Relaxed structures: Pnma SrSnO3(010) on Pm-3m CsPbBr3(100)

1 cell of SrSnO3(010) on 1 of CsPbBr3(100), with [100] along [010]; the film is strained by +2.8% and +2.8% in the plane and −1.7% along its normal. The learned potential PET-MAD placed the film on the substrate, for up to three pairs of terminations. DFT then relaxed up to 6 Å on each side of the interface, with the rest of the substrate held and the rest of the film rigid, and the same atoms of each slab alone.

The interface (12 Br, 4 Cs, 30 O, 4 Pb, 10 Sn and 10 Sr atoms), relaxed in r2SCAN+rVV10:
70
Lattice="5.8804 0 0 0 5.8804 0 0 0 53.76" pbc="T T F"
Br 2.912 2.928 6.561
Cs 5.874 5.877 7.212
Pb 2.93 2.939 9.457
Br 5.871 2.929 9.655
Br 2.921 5.877 9.651
Cs 0 0 12.531
Br 2.94 2.94 12.531
Br 2.94 0 15.471
Br 0 2.94 15.471
Pb 2.94 2.94 15.471
Cs 0 0 18.411
Br 2.94 2.94 18.411
Br 2.94 0 21.351
Br 0 2.94 21.351
Pb 2.94 2.94 21.351
Cs 5.865 5.773 23.969
Br 2.96 3.044 24.276
Br 2.905 0.081 26.655
Br 0.025 2.678 26.677
Pb 2.979 3.139 27.509
O 4.36 4.363 29.146
O 1.596 4.276 29.186
Sn 5.873 2.944 29.344
Sn 2.917 0.023 29.353
O 1.441 1.449 29.641
O 4.324 1.547 29.589
Sr 5.771 0.037 31.283
Sr 2.858 2.97 31.307
O 0.043 3.368 31.314
O 3.033 5.508 31.322
O 1.328 1.34 33.002
O 4.281 1.634 33.001
Sn 2.955 0.032 33.298
Sn 0.014 2.956 33.295
O 1.625 4.284 33.572
O 4.561 4.578 33.579
O 2.857 0.458 35.272
O 5.771 2.537 35.271
Sr 3.108 2.992 35.272
Sr 0.16 5.874 35.272
O 1.64 4.264 36.963
O 4.578 4.605 36.975
Sn 2.942 0.026 37.258
Sn 0.002 2.965 37.259
O 1.303 1.324 37.541
O 4.247 1.665 37.556
Sr 5.722 0.052 39.245
Sr 2.777 2.943 39.244
O 0.114 3.393 39.245
O 3.022 5.474 39.245
O 1.301 1.323 40.949
O 4.248 1.662 40.935
Sn 2.942 0.026 41.232
Sn 0.002 2.965 41.23
O 1.637 4.267 41.529
O 4.577 4.604 41.514
Sr 0.177 0.001 43.176
O 2.836 0.46 43.215
O 5.763 2.531 43.215
Sr 3.117 2.99 43.177
O 1.661 4.237 44.889
O 4.601 4.631 44.892
Sn 2.923 0.037 45.207
Sn 5.863 2.95 45.206
O 1.253 1.283 45.45
O 4.193 1.705 45.459
Sr 2.713 3.093 46.955
Sr 5.654 5.778 46.953
O 0.133 3.332 47.178
O 3.067 5.537 47.177

The strained slab of Pnma SrSnO3(010) alone (30 O, 10 Sn and 10 Sr atoms), relaxed in r2SCAN+rVV10:
50
Lattice="5.8804 0 0 0 5.8804 0 0 0 32" pbc="T T F"
O 1.499 4.393 7.008
O 4.436 4.474 7.036
Sn 5.862 3.003 7.181
Sn 2.918 5.868 7.182
O 1.432 1.465 7.365
O 4.373 1.525 7.37
Sr 2.86 2.967 9.044
Sr 5.803 0.026 9.05
O 0.078 3.339 9.139
O 2.983 5.534 9.141
O 1.315 1.329 10.825
O 4.258 1.662 10.807
Sn 2.957 0.041 11.12
Sn 0.018 2.953 11.119
O 1.634 4.281 11.396
O 4.575 4.596 11.38
O 2.861 0.461 13.092
O 5.774 2.539 13.092
Sr 3.112 2.995 13.092
Sr 0.164 5.877 13.092
O 1.644 4.267 14.783
O 4.582 4.607 14.795
Sn 2.945 0.028 15.078
Sn 0.006 2.967 15.079
O 1.306 1.327 15.361
O 4.25 1.668 15.377
Sr 5.726 0.055 17.066
Sr 2.781 2.946 17.065
O 0.117 3.396 17.066
O 3.026 5.477 17.065
O 1.305 1.326 18.769
O 4.252 1.664 18.755
Sn 2.945 0.028 19.052
Sn 0.005 2.967 19.051
O 1.641 4.27 19.349
O 4.581 4.607 19.334
Sr 0.181 0.004 20.996
O 2.84 0.463 21.035
O 5.767 2.533 21.035
Sr 3.121 2.993 20.997
O 1.664 4.24 22.709
O 4.604 4.634 22.713
Sn 2.927 0.04 23.027
Sn 5.867 2.953 23.026
O 1.257 1.286 23.27
O 4.197 1.708 23.28
Sr 2.716 3.095 24.775
Sr 5.658 5.781 24.774
O 0.137 3.334 24.998
O 3.071 5.539 24.998

The interface (12 Br, 4 Cs, 30 O, 4 Pb, 10 Sn and 10 Sr atoms), relaxed in r2SCAN+rVV10:
70
Lattice="5.8804 0 0 0 5.8804 0 0 0 56" pbc="T T F"
Br 2.912 2.928 7.382
Cs 5.874 5.877 8.033
Pb 2.93 2.939 10.278
Br 5.871 2.929 10.476
Br 2.921 5.877 10.473
Cs 0 0 13.352
Br 2.94 2.94 13.352
Br 2.94 0 16.292
Br 0 2.94 16.292
Pb 2.94 2.94 16.292
Cs 0 0 19.232
Br 2.94 2.94 19.232
Br 2.94 0 22.172
Br 0 2.94 22.172
Pb 2.94 2.94 22.172
Cs 0.013 0.04 24.94
Br 2.9 2.933 25.107
Br 2.946 0.025 27.741
Br 5.836 3.129 27.733
Pb 2.901 2.945 28.165
O 2.998 2.742 30.544
O 0.167 0.526 30.66
Sr 2.702 0.207 30.815
Sr 5.734 2.957 30.816
O 4.221 4.708 32.316
O 1.294 4.36 32.355
Sn 5.858 0.13 32.584
Sn 2.926 3.092 32.595
O 1.638 1.468 32.918
O 4.543 1.788 32.875
Sr 3.097 0.177 34.609
Sr 0.161 3.065 34.601
O 2.846 3.532 34.59
O 5.755 5.608 34.573
O 1.631 1.454 36.264
O 4.569 1.795 36.277
Sn 5.874 0.155 36.561
Sn 2.933 3.097 36.56
O 1.294 4.395 36.842
O 4.238 4.736 36.858
Sr 2.768 0.134 38.546
O 0.105 0.584 38.547
O 3.013 2.665 38.546
Sr 5.713 3.123 38.547
O 4.24 4.733 40.237
O 1.293 4.395 40.25
Sn 5.873 0.155 40.532
Sn 2.933 3.097 40.533
O 1.628 1.458 40.831
O 4.568 1.795 40.816
Sr 3.1 0.183 42.52
Sr 0.151 3.065 42.519
O 2.848 3.529 42.52
O 5.762 5.608 42.519
O 1.631 1.454 44.21
O 4.569 1.795 44.223
Sn 0.003 0.141 44.495
Sn 2.941 3.107 44.495
O 1.282 4.378 44.781
O 4.227 4.747 44.802
O 0.07 0.527 46.471
O 2.978 2.721 46.472
Sr 2.843 0.163 46.578
Sr 5.781 3.089 46.572
O 1.42 4.534 48.254
O 4.362 4.591 48.251
Sn 5.848 0.187 48.436
Sn 2.904 3.059 48.436
O 1.488 1.578 48.607
O 4.422 1.66 48.576

The strained slab of Pnma SrSnO3(010) alone (30 O, 10 Sn and 10 Sr atoms), relaxed in r2SCAN+rVV10:
50
Lattice="5.8804 0 0 0 5.8804 0 0 0 32" pbc="T T F"
O 0.132 0.54 7.007
O 3.068 2.728 7.007
Sr 2.694 0.296 7.228
Sr 5.637 2.974 7.229
O 1.238 4.362 8.729
O 4.179 4.787 8.724
Sn 5.847 0.151 8.973
Sn 2.907 3.119 8.972
O 1.642 1.442 9.295
O 4.582 1.827 9.293
Sr 3.103 0.19 11.001
Sr 0.163 3.08 11.002
O 2.824 3.539 10.97
O 5.753 5.613 10.97
O 1.627 1.464 12.654
O 4.566 1.805 12.666
Sn 2.929 3.107 12.949
Sn 5.87 0.165 12.95
O 1.29 4.405 13.232
O 4.234 4.746 13.248
Sr 2.764 0.144 14.936
O 0.101 0.594 14.937
O 3.009 2.675 14.936
Sr 5.709 3.133 14.937
O 1.289 4.404 16.64
O 4.236 4.743 16.626
Sn 5.87 0.165 16.922
Sn 2.929 3.107 16.923
O 1.625 1.468 17.22
O 4.564 1.805 17.205
Sr 3.096 0.193 18.909
Sr 0.147 3.075 18.909
O 2.845 3.539 18.909
O 5.758 5.617 18.909
O 1.627 1.464 20.6
O 4.566 1.805 20.612
Sn 0 0.151 20.885
Sn 2.937 3.117 20.884
O 1.278 4.388 21.171
O 4.223 4.757 21.192
O 0.066 0.537 22.861
O 2.974 2.731 22.861
Sr 2.839 0.173 22.967
Sr 5.777 3.099 22.961
O 1.416 4.544 24.643
O 4.359 4.601 24.64
Sn 5.844 0.197 24.826
Sn 2.9 3.069 24.826
O 1.484 1.588 24.997
O 4.418 1.67 24.966

The interface (12 Br, 4 Cs, 30 O, 4 Pb, 10 Sn and 10 Sr atoms), relaxed in r2SCAN+rVV10:
70
Lattice="5.8804 0 0 0 5.8804 0 0 0 56" pbc="T T F"
Pb 2.93 2.936 7.484
Br 5.873 2.933 7.85
Br 2.932 5.874 7.85
Br 2.932 2.935 10.313
Cs 5.879 5.877 10.332
Br 2.94 0 13.31
Br 0 2.94 13.31
Pb 2.94 2.94 13.31
Cs 0 0 16.25
Br 2.94 2.94 16.25
Br 2.94 0 19.19
Br 0 2.94 19.19
Pb 2.94 2.94 19.19
Cs 0 0 22.13
Br 2.94 2.94 22.13
Br 2.92 0.014 24.755
Br 5.856 2.837 25.014
Pb 2.914 2.999 25.07
Cs 5.832 5.622 27.62
Br 2.881 3.611 28.033
O 1.425 0.349 30.345
O 4.43 0.151 30.354
Sn 2.826 4.695 30.613
Sn 5.766 1.702 30.732
O 1.297 3.253 30.95
O 4.28 3.131 30.975
Sr 2.739 1.754 32.564
Sr 5.683 4.636 32.563
O 2.912 5.088 32.592
O 5.876 1.265 32.657
O 4.185 3.054 34.294
O 1.247 3.333 34.288
Sn 5.8 1.728 34.612
Sn 2.857 4.663 34.589
O 4.457 0.114 34.893
O 1.526 0.396 34.896
Sr 3.004 1.697 36.575
O 5.701 2.162 36.575
O 2.733 4.24 36.574
Sr 0.071 4.696 36.575
O 4.483 0.087 38.265
O 1.541 0.428 38.278
Sn 5.785 1.729 38.561
Sn 2.846 4.668 38.562
O 4.146 3.028 38.843
O 1.21 3.369 38.859
O 5.865 1.297 40.547
Sr 2.685 1.756 40.548
Sr 5.621 4.647 40.547
O 2.957 5.097 40.548
O 1.211 3.365 42.238
O 4.145 3.027 42.252
Sn 5.785 1.729 42.534
Sn 2.845 4.668 42.533
O 4.481 0.09 42.832
O 1.54 0.427 42.817
Sr 3.02 1.705 44.479
O 5.68 2.164 44.517
O 2.726 4.234 44.517
Sr 0.08 4.694 44.48
O 4.504 0.06 46.192
O 1.563 0.455 46.195
Sn 5.766 1.741 46.51
Sn 2.826 4.654 46.508
O 4.097 2.987 46.752
O 1.156 3.409 46.762
Sr 2.617 1.601 48.256
Sr 5.556 4.796 48.258
O 0.03 1.36 48.48
O 2.977 5.035 48.48
